Relaxed crystal structures

LuRh3B (Pm-3m), relaxed in PBEsol:
{"group": "Pm-3m", "cell": {"a": 4.121}, "sites": [["Lu", "1a", 0, 0, 0], ["Rh", "3c", 0, 0.5, 0.5], ["B", "1b", 0.5, 0.5, 0.5]]}

HfRh3B (Pm-3m), relaxed in PBEsol:
{"group": "Pm-3m", "cell": {"a": 4.078}, "sites": [["Hf", "1a", 0, 0, 0], ["Rh", "3c", 0, 0.5, 0.5], ["B", "1b", 0.5, 0.5, 0.5]]}
